Relaxed structures from a DFT study of an O vacancy near the interface of amorphous ZrO2 on amorphous SiO2

They can include metastable forms and reference structures, such as a clean host or a free molecule. Learned potentials proposed many of the starting structures, and made any amorphous part.

A periodic cell (O299Si70Zr80, charge +2), relaxed in HSE06:
449
Lattice="11 11 0 -11 11 0 0 0 24.5741" pbc="T T T"
Zr -2.952 7.367 0.132
O -3.974 14.679 0.102
O 7.052 14.676 0.144
Zr -2.959 18.377 0.074
Si -3.01 13.362 0.209
Si 8.03 13.369 0.215
Zr -7.715 10.771 0.269
Zr 3.256 10.752 0.276
O 0.726 8.678 0.452
O 0.75 19.693 0.466
O 1.218 3.283 0.582
O 1.196 14.277 0.589
Zr -6.658 7.597 0.934
Zr 4.329 7.599 0.931
O 7.072 12.234 0.939
O -3.955 12.244 0.976
O -1.658 2.803 1.1
O -1.691 13.813 1.078
Zr -0.375 15.679 1.145
Zr -0.368 4.675 1.168
O 6.245 8.004 1.239
O -4.75 8.037 1.283
Zr -0.222 10.284 1.27
O -9.421 11.283 1.314
O 1.564 11.26 1.337
Zr -0.205 21.317 1.256
O -2.254 5.797 1.419
O -2.262 16.807 1.379
O -1.977 19.716 1.406
O -1.979 8.709 1.452
Zr -3.716 10.087 1.534
Zr 7.286 10.094 1.505
O -7.034 11.868 1.915
O 3.951 11.869 1.913
O -7.633 9.244 1.963
O 3.375 9.253 1.952
O 9.097 11.146 2.031
O -1.907 11.156 2.031
Zr -8.757 13.142 2.119
Zr 2.232 13.134 2.12
O 0.626 16.934 2.337
O 0.628 5.927 2.361
O 3.442 6.686 2.516
O -6.799 14.342 2.522
O 4.181 14.346 2.51
O 3.45 17.691 2.519
Zr -5.316 12.943 2.728
Zr 5.679 12.949 2.692
O 5.851 10.818 2.942
O 0.234 9.097 2.984
O -5.155 10.803 2.965
O -3.593 14.001 2.995
O 7.41 13.982 2.983
Zr -3.126 15.975 3.041
O 0.234 20.126 2.96
O 0.265 1.64 3.051
Zr -1.683 1.918 3.149
Zr -3.131 4.958 3.093
O 0.26 12.657 3.05
Zr -1.69 12.924 3.134
O -1.18 15.183 3.228
O -1.175 4.169 3.254
Zr 1.702 7.667 3.31
O 7.585 9.197 3.346
Zr 1.712 18.696 3.278
O -3.392 9.224 3.394
Zr -1.62 19.322 3.443
O 1.73 3.625 3.465
Zr -1.617 8.308 3.515
O 1.728 14.625 3.488
O -5.077 5.462 3.583
Zr -7.288 10.472 3.564
Zr 3.709 10.476 3.559
O -5.059 16.478 3.564
Zr 3.922 5.011 3.69
Zr 3.912 16.012 3.689
O -8.404 12.068 4.002
O 2.592 12.074 4.011
O -2.708 6.655 4.2
O -2.691 17.657 4.168
Zr 0.383 5.051 4.395
O -2.728 11.636 4.445
O 8.264 11.621 4.435
Zr 0.383 16.076 4.366
O -0.048 18.185 4.513
O -0.059 7.141 4.557
O -8.267 8.811 4.582
O 2.755 8.804 4.574
O 2.224 6.025 4.683
O -5.565 12.698 4.693
O 5.415 12.724 4.655
O 2.214 17.038 4.672
Zr -4.294 10.198 4.914
Zr 6.716 10.188 4.883
Zr 1.167 2.062 5.07
Zr 1.166 13.087 5.067
O 4.719 10.218 5.248
O -0.981 2.391 5.264
O -6.297 10.211 5.268
O -0.971 13.417 5.26
O -3.413 4.431 5.402
O -7.08 14.912 5.411
O 3.881 14.93 5.425
O -3.425 15.448 5.44
O -1.688 20.081 5.382
Zr -4.42 6.3 5.53
O -4.805 8.26 5.491
O 6.212 8.265 5.496
O -1.664 9.039 5.454
Zr -4.403 17.31 5.488
O 4.567 6.33 5.662
O -10.665 11.219 5.726
O 0.34 11.238 5.717
O 4.543 17.33 5.698
O 1.289 3.938 5.895
O 1.251 14.97 5.931
O -0.84 16.371 6.037
O -0.838 5.32 6.099
Zr -6.819 8.407 6.249
Zr 4.201 8.409 6.241
Zr -1.719 11.447 6.179
Zr 9.266 11.407 6.17
Zr -1.101 18.38 6.344
Zr -1.109 7.321 6.426
Zr -6.495 13.208 6.398
Zr 4.496 13.213 6.356
Zr -2.021 3.689 6.573
Zr -1.996 14.726 6.553
Zr 2.8 5.209 6.689
O -8.52 12.669 6.714
O 2.469 12.707 6.715
Zr 2.762 16.213 6.7
O -3.6 10.693 6.778
O 7.361 10.681 6.761
O -3.009 6.697 7.083
O -2.962 17.759 7.081
Zr -10.027 10.12 7.229
Zr 0.972 10.106 7.207
O 0.534 8.089 7.301
O 2.917 9.787 7.308
O -2.546 12.907 7.28
O 8.422 12.865 7.259
O -8.091 9.793 7.367
O 0.468 19.096 7.386
O 3.18 7.064 7.571
O -6.023 11.582 7.608
O 4.93 11.596 7.589
O 5.959 13.891 7.645
O 3.11 18.069 7.563
O -5.013 13.873 7.693
O -1.014 10.445 7.874
O 9.937 10.359 7.852
O 3.471 3.72 8.042
O -5.866 8.718 8.011
O 5.128 8.75 8.023
O 1.275 5.523 8.121
O 3.435 14.765 8.068
O 0.089 2.991 8.174
Zr -4.133 11.964 8.326
Zr 6.814 11.981 8.295
O 0.096 13.976 8.314
O 1.213 16.552 8.268
O 5.675 5.754 8.445
O -2.166 4.266 8.514
O -5.304 5.755 8.453
O -2.068 15.403 8.455
Zr 1.884 2.263 8.633
Zr 1.914 13.268 8.64
O 1.234 11.317 8.809
O -9.924 11.355 8.809
Zr -3.235 6.02 9.037
Zr 1.735 7.357 9.038
Zr -6.928 10.437 9.046
Zr 3.972 10.447 9.009
Zr -3.321 17.007 8.979
Zr 1.789 18.372 9.112
Zr -0.174 4.635 9.308
O -1.246 6.546 9.278
Zr -5.819 14.892 9.327
Zr 5.184 14.912 9.315
Zr -0.181 15.609 9.424
Zr -6.082 7.427 9.497
Zr 4.855 7.436 9.491
O -7.545 12.378 9.647
O -7.781 8.678 9.75
O 3.18 8.681 9.73
O -4.864 10.44 9.671
O 6.07 10.477 9.671
O 8.469 12.041 9.746
O 3.496 12.437 9.664
O -1.403 17.497 9.703
O 0.447 8.874 9.831
Zr 10.175 10.793 9.826
O -2.516 12.054 9.787
O -4.034 7.617 9.93
Zr -0.705 10.73 9.855
O 6.942 7.574 9.994
O 0.455 19.856 9.977
O 3.412 6.132 10.133
O 6.057 13.186 10.149
O 3.417 17.137 10.147
O -4.979 13.161 10.215
O -3.994 15.51 10.248
O -4.037 4.562 10.298
O 1.409 3.556 10.43
O 1.417 14.621 10.538
O 0.896 6.174 10.632
Zr 8.028 13.856 10.707
O -1.888 9.322 10.822
O 9.054 9.27 10.806
Zr -2.988 13.777 10.784
O 0.931 17.334 10.879
O -1.156 3.743 10.982
Zr 7.016 9.435 11.048
Zr -0.664 18.676 11.038
Zr -0.651 7.605 11.053
Zr -3.892 9.397 11.096
O -1.18 14.722 11.079
O -6.951 14.771 11.087
O 4.081 14.784 11.115
O -0.098 0.966 11.172
O -0.036 12.011 11.159
O -5.838 8.396 11.442
O -7.01 10.685 11.439
O 5.126 8.41 11.452
O 3.908 10.686 11.458
Zr 2.535 5.104 11.616
Zr -6.783 12.761 11.583
Zr 4.219 12.764 11.591
Zr 2.597 16.119 11.665
Zr 0.244 2.673 12.034
O -2.133 6.644 12.053
Zr 0.283 13.667 12.101
Si -6.779 9.37 12.334
O 7.326 10.856 12.337
Si 4.173 9.381 12.361
O -3.776 10.872 12.365
O -8.617 12.995 12.499
O 2.427 13.01 12.58
O 7.995 13.353 12.58
O 0.369 7.756 12.714
O -3.08 13.362 12.664
O -8.13 8.722 12.961
O 5.524 12.652 13.036
O -5.553 12.66 13.107
O -1.12 18.172 13.099
O 0.97 4.371 13.176
O 3.453 5.887 13.209
O -3.797 8.212 13.177
O 2.931 8.732 13.161
Si 7.059 12.182 13.213
O 7.392 8.212 13.273
Si -4.02 12.179 13.275
O 0.966 15.391 13.293
O 3.47 16.933 13.259
Si -2.658 7.064 13.497
O 5.212 9.766 13.583
O -5.889 9.719 13.673
O 0.291 1.873 13.88
O -8.985 10.892 14.04
Si -9.167 12.469 13.963
Si 1.886 12.468 14.049
O 0.343 12.887 13.954
Si -2.551 18.253 14.019
O 2.066 10.899 14.152
Si 0.049 7.599 14.276
Si 6.13 8.685 14.318
Si -8.794 9.35 14.304
O -3.314 5.876 14.364
O -1.553 7.809 14.425
Si -4.861 8.677 14.36
O -3.194 16.848 14.387
O 0.735 19.68 14.392
O -1.376 4.184 14.459
O 5.377 7.29 14.513
Si 2.307 9.374 14.53
Si 0.214 4.595 14.635
Si 4.316 6.031 14.554
O -1.359 15.103 14.615
Si 4.31 17.053 14.628
Si -0.248 18.479 14.6
O -5.669 7.331 14.7
O -3.585 11.899 14.797
O 7.427 11.896 14.754
Si 0.232 15.515 14.756
O -5.949 15.6 14.798
O 5.067 15.63 14.824
O 0.416 6.17 14.901
O 0.935 8.711 15.029
O -8.264 13.18 15.066
O 0.386 17.126 15.075
O 2.784 13.189 15.152
Si -2.612 4.784 15.339
O -1.681 18.874 15.259
Si -2.63 15.702 15.433
O -3.937 9.386 15.485
O 6.969 9.387 15.503
O -7.982 9.14 15.666
O 3.353 9.286 15.758
O -3.781 3.824 15.95
Si -3.282 10.829 15.948
O -3.84 14.758 15.94
O 0.679 3.872 16.001
O 3.534 6.329 15.954
Si 7.584 10.857 15.958
O 3.429 17.247 15.992
O 0.712 14.845 16.134
Si -5.463 14.854 16.161
Si 5.608 14.919 16.18
O -1.712 10.907 16.377
O -6.125 13.396 16.447
O 9.116 10.899 16.489
O 4.971 13.457 16.465
O -1.876 5.461 16.6
Si -7.681 12.947 16.551
Si 3.434 12.993 16.616
O -2.004 16.452 16.704
O 0.206 1.442 17.024
O -8.018 11.434 16.977
Si -7.684 9.871 17.087
O 3.201 11.494 17.119
O 0.375 12.379 17.103
Si 3.355 9.911 17.249
O 6.702 11.277 17.232
Si 0.832 2.934 17.303
O -4.004 11.245 17.322
Si 4.282 6.206 17.396
Si 0.943 13.886 17.416
O -5.986 15.749 17.419
O 5.053 15.803 17.44
O -6.142 9.878 17.459
Si 4.117 17.135 17.461
O 2.431 2.843 17.566
O 5.524 7.227 17.581
Si -0.967 11.623 17.638
O 2.547 13.884 17.64
Si 9.932 11.668 17.668
O -5.855 7.335 17.797
O 4.75 9.689 17.971
Si -2.14 5.724 18.16
O -8.498 9.039 18.191
O 2.318 9.116 18.194
O -3.5 6.514 18.306
Si -4.874 10.33 18.302
Si -2.029 16.704 18.291
Si 6.131 10.34 18.399
O -1.817 12.793 18.402
O 3.215 6.58 18.545
O 9.082 12.812 18.463
O 2.979 17.382 18.589
O 0.101 3.469 18.653
O -0.926 6.591 18.731
O 7.056 9.052 18.719
O -0.703 17.518 18.705
O -3.263 17.569 18.744
Si -4.633 7.466 18.84
Si 6.498 7.534 18.836
O -4.109 8.987 18.772
O -0.668 10.529 18.793
O 10.332 10.586 18.803
O 0.219 14.374 18.783
O -2.343 4.347 18.965
O -2.211 15.299 19.037
Si -1.366 3.115 19.269
Si 2.577 7.906 19.254
Si -1.282 14.029 19.311
Si 2.634 18.835 19.271
O -5.154 11.188 19.633
O 5.955 11.236 19.708
O 1.182 7.505 19.875
O 1.226 18.703 19.98
Si -0.364 7.215 20.093
Si -0.296 18.248 20.085
O 5.813 7.226 20.264
Si -1.162 10.193 20.301
Si 9.868 10.2 20.31
O -5.035 7.04 20.353
O -7.285 8.292 20.4
O -1.145 19.591 20.415
O 3.529 8.41 20.48
O -1.117 8.595 20.486
O -2.668 10.712 20.566
O 8.396 10.752 20.671
Si -4.091 11.428 20.823
O -1.378 2.892 20.885
Si 6.985 11.493 20.908
O -1.388 13.741 20.911
O -3.882 13.009 20.998
O 7.171 13.079 21.04
O -0.551 6.146 21.302
Si -6.242 7.478 21.342
Si 4.65 7.589 21.318
O -0.495 17.175 21.289
O -0.09 21.9 21.341
O -0.167 10.933 21.352
Si -2.723 13.756 21.837
Si -2.679 2.857 21.857
O 3.926 6.271 21.912
O 3.949 17.212 21.93
O -4.756 10.864 22.173
O 6.276 10.957 22.245
O -3.239 15.239 22.201
O -3.239 4.316 22.256
O -5.602 8.406 22.529
O 5.35 8.49 22.494
O 1.039 7.516 22.741
O 1.008 1.874 22.801
Si -0.321 6.581 22.846
Si -10.563 11.342 22.793
Si 0.397 11.341 22.8
O 0.978 12.87 22.81
Si -0.292 17.597 22.839
O 1.079 18.513 22.766
O -5.82 15.212 22.904
O 2.591 4.112 23.001
O 2.582 15.09 23.014
O 5.181 15.181 22.981
Si 3.866 5.144 23.087
O -9.273 10.29 23.133
O 1.689 10.284 23.119
Si 3.861 16.112 23.127
Si -4.9 9.692 23.237
Si 6.079 9.732 23.241
O -2.536 12.988 23.268
O 8.544 13.064 23.27
O -1.537 18.471 23.328
Si -4.33 4.604 23.426
O -1.57 7.442 23.35
Si -4.323 15.592 23.358
Si 1.97 2.805 23.736
Si 1.577 8.681 23.683
Si 1.945 13.791 23.745
O -4.199 17.131 23.743
Si 1.606 19.686 23.701
O -4.254 6.136 23.849
O -0.165 5.373 23.917
O -0.163 16.375 23.898
O -3.513 9.353 24.012
O 7.47 9.354 23.991
O -0.588 11.036 24.014
O 10.428 11.041 23.989
O -7.826 8.637 24.098
O 3.145 8.633 24.088
O -7.911 12.795 24.344
O 3.057 12.781 24.361
O 3.925 5.937 24.49
O -5.768 10.244 24.509
O 5.219 10.248 24.532
O 3.89 16.928 24.516

A periodic cell (O299Si70Zr80, charge +1, net moment 1 μB), relaxed in HSE06:
449
Lattice="11 11 0 -11 11 0 0 0 24.5741" pbc="T T T"
Zr -2.953 7.373 0.139
O -3.983 14.699 0.085
O 7.053 14.71 0.107
Zr -2.967 18.391 0.096
Si -3.017 13.388 0.206
Si 8.015 13.398 0.211
Zr -7.714 10.784 0.266
Zr 3.287 10.786 0.272
O 0.729 8.738 0.485
O 0.752 19.725 0.488
O 1.217 3.287 0.581
O 1.195 14.298 0.579
Zr -6.667 7.612 0.931
Zr 4.322 7.604 0.933
O -3.965 12.269 0.963
O 7.057 12.279 0.955
O -1.677 2.828 1.103
O -1.708 13.832 1.092
Zr -0.371 4.673 1.186
O 6.23 8.031 1.22
Zr -0.394 15.676 1.152
O -4.758 8.019 1.256
Zr -0.212 10.364 1.314
O -9.412 11.301 1.298
O 1.598 11.288 1.318
Zr -0.212 21.36 1.283
O -1.982 8.745 1.425
O -1.98 19.755 1.386
O -2.263 5.865 1.511
Zr -3.738 10.101 1.515
Zr 7.263 10.122 1.493
O -2.283 16.88 1.482
O 3.402 9.284 1.949
O -7.034 11.892 1.919
O 3.968 11.907 1.92
O -7.63 9.271 1.953
O -1.956 11.159 2.026
O 9.061 11.161 2.022
Zr -8.768 13.143 2.123
Zr 2.226 13.144 2.114
O 0.657 5.91 2.345
O 0.644 16.91 2.308
O 3.449 6.706 2.529
O 3.455 17.709 2.521
O -6.812 14.377 2.562
O 4.183 14.394 2.56
Zr 5.67 12.986 2.745
Zr -5.333 12.967 2.764
O 0.22 1.589 3.019
O 0.217 9.129 2.985
O -5.166 10.809 2.977
O 5.846 10.83 2.962
O 0.2 12.561 2.999
O -3.619 14.041 3.016
O 7.398 14.038 3.018
O 0.211 20.144 2.962
Zr -1.718 1.926 3.146
Zr -1.733 12.921 3.138
Zr -3.101 5.007 3.206
O -1.187 15.175 3.235
Zr -3.116 16.012 3.164
O -1.166 4.169 3.265
Zr 1.681 7.684 3.303
O -3.453 9.159 3.346
O 7.538 9.157 3.308
Zr 1.682 18.696 3.266
Zr -1.652 19.316 3.405
O 1.654 3.574 3.475
Zr -1.647 8.309 3.455
O 1.617 14.555 3.469
Zr -7.282 10.479 3.562
Zr 3.725 10.491 3.557
Zr 3.961 5.06 3.733
O -5.03 5.5 3.682
Zr 3.978 16.08 3.734
O -5.042 16.507 3.666
O -8.44 12.045 3.99
O 2.558 12.054 3.988
Zr 0.384 16.051 4.35
O -2.669 17.681 4.32
Zr 0.395 5.045 4.393
O -2.653 6.673 4.357
O -2.796 11.623 4.422
O 8.213 11.623 4.413
O -0.063 18.171 4.442
O -0.06 7.152 4.486
O -8.273 8.8 4.566
O 2.743 8.808 4.568
O 2.216 6.023 4.685
O -5.636 12.706 4.704
O 5.359 12.724 4.681
O 2.202 17.022 4.659
Zr -4.298 10.128 4.909
Zr 6.712 10.13 4.885
Zr 1.13 13.042 5.048
Zr 1.14 2.041 5.06
O -1.007 13.378 5.242
O -1.001 2.377 5.26
O -6.301 10.178 5.274
O 4.715 10.193 5.261
O -1.743 20.112 5.322
O 3.894 3.899 5.422
O -1.725 9.098 5.368
O 3.843 14.892 5.407
O -3.368 4.436 5.498
O -4.82 8.196 5.532
O 6.191 8.213 5.531
O -3.387 15.443 5.495
Zr -4.437 6.239 5.724
O 4.519 6.316 5.669
O -10.716 11.207 5.698
O 0.285 11.212 5.701
Zr -4.433 17.259 5.675
O 4.506 17.295 5.659
O 1.273 3.917 5.898
O 1.224 14.923 5.897
O -0.836 16.36 6.016
O -0.816 5.338 6.091
Zr 9.209 11.412 6.15
Zr -6.842 8.378 6.229
Zr 4.166 8.397 6.24
Zr -1.784 11.426 6.159
Zr -1.162 18.364 6.248
Zr -1.156 7.344 6.309
Zr -6.534 13.199 6.44
Zr 4.45 13.201 6.405
Zr -1.941 3.676 6.638
Zr -1.939 14.696 6.601
Zr 2.78 5.178 6.694
O 7.316 10.695 6.75
O -8.571 12.626 6.717
O 2.416 12.65 6.713
Zr 2.73 16.161 6.674
O -3.672 10.698 6.768
O -2.932 6.77 7.141
O -2.912 17.788 7.136
O 0.478 8.095 7.229
Zr 0.9 10.136 7.224
Zr -10.109 10.151 7.229
O -2.593 12.896 7.273
O 8.388 12.875 7.258
O 0.423 19.102 7.264
O 2.832 9.71 7.413
O -8.199 9.671 7.459
O 3.166 18.006 7.539
O 3.187 7.029 7.578
O -6.098 11.55 7.645
O 4.886 11.565 7.627
O -5.075 13.867 7.72
O 5.905 13.891 7.667
O -1.106 10.396 7.837
O 9.872 10.354 7.826
O 3.438 3.68 8.046
O -5.895 8.726 7.993
O 5.108 8.743 8.011
O 3.411 14.711 8.044
O 1.265 5.533 8.121
O 1.183 16.571 8.127
O 0.07 3.039 8.161
O -5.16 5.769 8.237
Zr -4.204 11.978 8.34
Zr 6.767 11.999 8.314
O 0.093 14.03 8.254
O -5.202 16.747 8.265
O -2.068 15.37 8.497
Zr 1.861 2.246 8.642
O -2.159 4.261 8.576
Zr 1.873 13.241 8.642
O -10.034 11.409 8.785
O 1.047 11.38 8.792
Zr 1.667 7.427 8.907
Zr 1.717 18.445 8.879
Zr -3.246 17.003 9.024
Zr -3.182 6.038 9.06
Zr -6.963 10.353 9.08
Zr 4.005 10.356 9.06
Zr 5.139 15.006 9.345
Zr -0.141 4.639 9.361
O -1.186 6.51 9.388
Zr -5.878 14.976 9.389
Zr -0.141 15.643 9.437
Zr -6.05 7.375 9.458
Zr 4.894 7.361 9.453
O -4.905 10.427 9.71
O 6.078 10.461 9.697
O 8.442 12.089 9.741
O -7.626 12.286 9.662
O 3.41 12.313 9.664
O -7.772 8.499 9.78
O 3.187 8.512 9.769
O 0.425 8.924 9.759
Zr -0.809 10.768 9.833
Zr 10.12 10.808 9.815
O -2.562 12.078 9.772
O -1.36 17.417 9.824
O 0.456 19.918 9.816
O -4.028 7.612 9.932
O 6.947 7.575 9.953
O 3.797 5.786 10.088
O 6.016 13.219 10.139
O 3.812 16.801 10.056
O -5.018 13.181 10.207
O -4.088 4.622 10.306
O -4.05 15.555 10.284
O 1.413 3.551 10.434
O 1.419 14.598 10.509
O 1.087 6.265 10.618
O 1.127 17.319 10.6
Zr 8 13.898 10.693
O -1.907 9.294 10.81
O 9.084 9.254 10.806
Zr -3.013 13.817 10.776
O -1.149 3.729 11.013
Zr -0.578 7.657 11.068
Zr -3.916 9.375 11.132
Zr 7.045 9.379 11.078
O -1.171 14.688 11.062
Zr -0.512 18.731 11.064
O -0.127 0.942 11.184
O -0.105 11.978 11.176
O -6.987 14.636 11.178
O 4.042 14.658 11.153
O 5.13 8.341 11.425
O -7.086 10.572 11.423
O 3.888 10.585 11.434
O -5.852 8.321 11.451
Zr 2.609 5.073 11.612
Zr -6.801 12.658 11.584
Zr 4.211 12.679 11.563
Zr 2.655 16.102 11.574
Zr 0.253 2.635 12.049
O -2.038 6.659 12.084
Zr 0.286 13.635 12.105
O -3.684 10.887 12.34
O 7.37 10.851 12.308
Si -6.802 9.287 12.356
Si 4.192 9.3 12.355
O -8.639 12.873 12.521
O 2.408 12.926 12.551
O 7.94 13.378 12.558
O 0.399 7.846 12.741
O -3.122 13.4 12.654
O 0.237 18.528 12.849
O 5.504 12.569 13.025
O 7.317 8.165 13.115
O -8.097 8.693 13.13
O -5.556 12.569 13.097
O 1.021 4.35 13.155
O 3.489 5.886 13.201
O -3.733 8.226 13.178
O 2.97 8.666 13.199
Si 7.058 12.163 13.187
O 3.491 16.909 13.185
Si -4.001 12.168 13.261
O 0.933 15.332 13.288
Si -2.593 7.083 13.514
O -5.806 9.724 13.592
O 5.245 9.718 13.555
Si -2.555 18.078 13.59
O 0.279 1.887 13.906
O 0.339 12.813 13.942
Si -9.198 12.397 13.997
Si 1.886 12.411 14.031
O -9.125 10.818 14.121
O 2.094 10.847 14.159
O -3.242 16.784 14.248
Si 0.088 7.617 14.297
Si 6.188 8.639 14.276
Si -4.834 8.675 14.336
O -1.348 4.192 14.432
O -3.268 5.902 14.376
Si 0.046 18.484 14.443
O 5.414 7.265 14.534
O -1.511 7.83 14.468
Si -8.707 9.336 14.504
Si 0.246 4.587 14.601
Si 4.338 6.027 14.559
O -5.642 7.317 14.613
Si 2.358 9.335 14.559
Si 4.329 17.048 14.555
O -1.549 18.797 14.632
O 7.463 11.885 14.723
O -1.381 15.087 14.672
O -3.556 11.886 14.784
Si 0.217 15.495 14.76
O -5.964 15.581 14.81
O 5.087 15.628 14.766
O 0.448 6.162 14.854
O 0.995 8.677 15.095
O -8.265 13.094 15.089
O 2.793 13.145 15.124
O 0.362 17.07 15.1
O 0.99 19.597 15.082
Si -2.575 4.786 15.329
O 7.079 9.341 15.421
Si -2.664 15.76 15.4
O -3.955 9.382 15.498
O -7.625 9.332 15.691
O 3.414 9.269 15.779
O -3.757 3.828 15.913
Si 7.627 10.822 15.905
O 3.464 17.278 15.924
O 0.696 3.883 15.98
O 3.554 6.342 15.957
Si -3.29 10.826 15.954
O -3.841 14.791 15.958
O 0.711 14.775 16.114
Si 5.63 14.93 16.128
Si -5.46 14.857 16.177
O -1.727 10.878 16.414
O 4.993 13.471 16.42
O 9.142 10.895 16.48
O -6.119 13.399 16.459
O -1.839 5.434 16.608
Si -7.675 12.958 16.583
Si 3.466 12.983 16.58
O -2.14 16.65 16.638
O 0.226 1.46 17.015
O -7.997 11.484 17.128
O 3.283 11.487 17.114
O 0.397 12.325 17.122
Si -7.631 9.928 17.191
O 6.694 11.209 17.155
Si 0.84 2.957 17.29
Si 3.394 9.905 17.263
O -4.043 11.262 17.305
Si 4.306 6.218 17.398
Si 0.966 13.842 17.399
O -5.998 15.745 17.434
O 5.082 15.831 17.377
Si 4.163 17.175 17.39
O 2.439 2.903 17.557
O 5.582 7.198 17.583
O 2.572 13.857 17.611
O -5.795 7.368 17.718
Si -0.95 11.584 17.662
Si 9.957 11.671 17.652
O -6.171 9.898 17.772
O 4.767 9.643 18.019
O -8.561 9.018 18.136
Si -2.128 5.713 18.164
O 2.321 9.145 18.2
Si -2.05 16.735 18.242
O -3.483 6.51 18.287
Si 6.165 10.311 18.369
Si -4.803 10.362 18.385
O -1.787 12.747 18.447
O 9.093 12.81 18.446
O 3.249 6.624 18.547
O 3.035 17.399 18.53
O 0.097 3.486 18.637
O 7.1 9.033 18.704
O -0.709 17.512 18.68
O -0.926 6.583 18.757
Si -4.601 7.496 18.799
O -4.014 9.001 18.769
O -0.657 10.485 18.815
O 10.366 10.603 18.797
O 0.26 14.343 18.771
Si 6.519 7.525 18.86
O -2.18 15.266 18.866
O -3.254 17.536 18.881
O -2.348 4.339 18.972
Si 2.628 18.828 19.223
Si -1.362 3.11 19.259
Si 2.583 7.934 19.258
Si -1.253 14.036 19.279
O -5.043 11.228 19.706
O 6.012 11.248 19.651
O 1.191 7.499 19.863
O 1.246 18.625 19.964
Si -0.349 7.209 20.112
Si -0.291 18.228 20.064
O -5.047 7.075 20.303
O 5.786 7.272 20.273
Si -1.121 10.186 20.339
Si 9.9 10.203 20.298
O -7.299 8.317 20.35
O -1.102 19.595 20.392
O 3.504 8.445 20.504
O -1.089 8.588 20.531
O -2.607 10.726 20.659
O 8.424 10.745 20.66
O -1.362 2.877 20.875
Si -4.01 11.478 20.904
Si 7.013 11.487 20.877
O -1.357 13.85 20.896
O -3.817 13.063 21.02
O 7.19 13.071 21.029
O -0.518 6.145 21.328
Si -6.248 7.522 21.296
Si 4.627 7.618 21.331
O -0.513 17.178 21.286
O -0.076 21.904 21.345
O -0.11 10.942 21.362
Si -2.665 2.853 21.848
Si -2.673 13.837 21.846
O 3.904 6.293 21.913
O 3.954 17.26 21.913
O -3.223 4.318 22.218
O 6.28 10.939 22.197
O -4.71 10.95 22.249
O -3.224 15.308 22.205
O -5.605 8.476 22.461
O 5.331 8.5 22.517
O 1.006 1.884 22.801
O 1.042 7.541 22.782
Si -10.563 11.351 22.8
Si 0.425 11.369 22.817
O 1.003 12.898 22.803
Si -0.327 17.61 22.837
O 1.046 18.527 22.785
Si -0.316 6.602 22.87
O -5.82 15.242 22.882
O 5.192 15.216 22.929
O 2.586 4.122 22.998
O 2.591 15.127 23.006
Si 3.857 5.16 23.082
O -9.274 10.3 23.138
O 1.714 10.313 23.139
Si 3.875 16.147 23.1
Si -4.896 9.715 23.236
Si 6.087 9.746 23.23
O -2.485 13.057 23.27
O 8.542 13.074 23.271
O -1.573 18.486 23.317
Si -4.317 4.627 23.38
O -1.567 7.465 23.356
Si -4.329 15.624 23.356
Si 1.972 2.813 23.736
Si 1.577 8.716 23.718
Si 1.963 13.825 23.741
Si 1.592 19.699 23.714
O -4.224 6.16 23.79
O -4.22 17.156 23.767
O -0.185 5.391 23.944
O -0.222 16.388 23.904
O -3.517 9.349 24.007
O 7.473 9.37 23.984
O -0.564 11.08 24.031
O 10.431 11.056 23.998
O -7.833 8.642 24.089
O 3.15 8.655 24.106
O -7.902 12.805 24.331
O 3.079 12.821 24.358
O 3.911 5.942 24.49
O -5.764 10.233 24.525
O 5.246 10.303 24.517
O 3.917 16.946 24.498
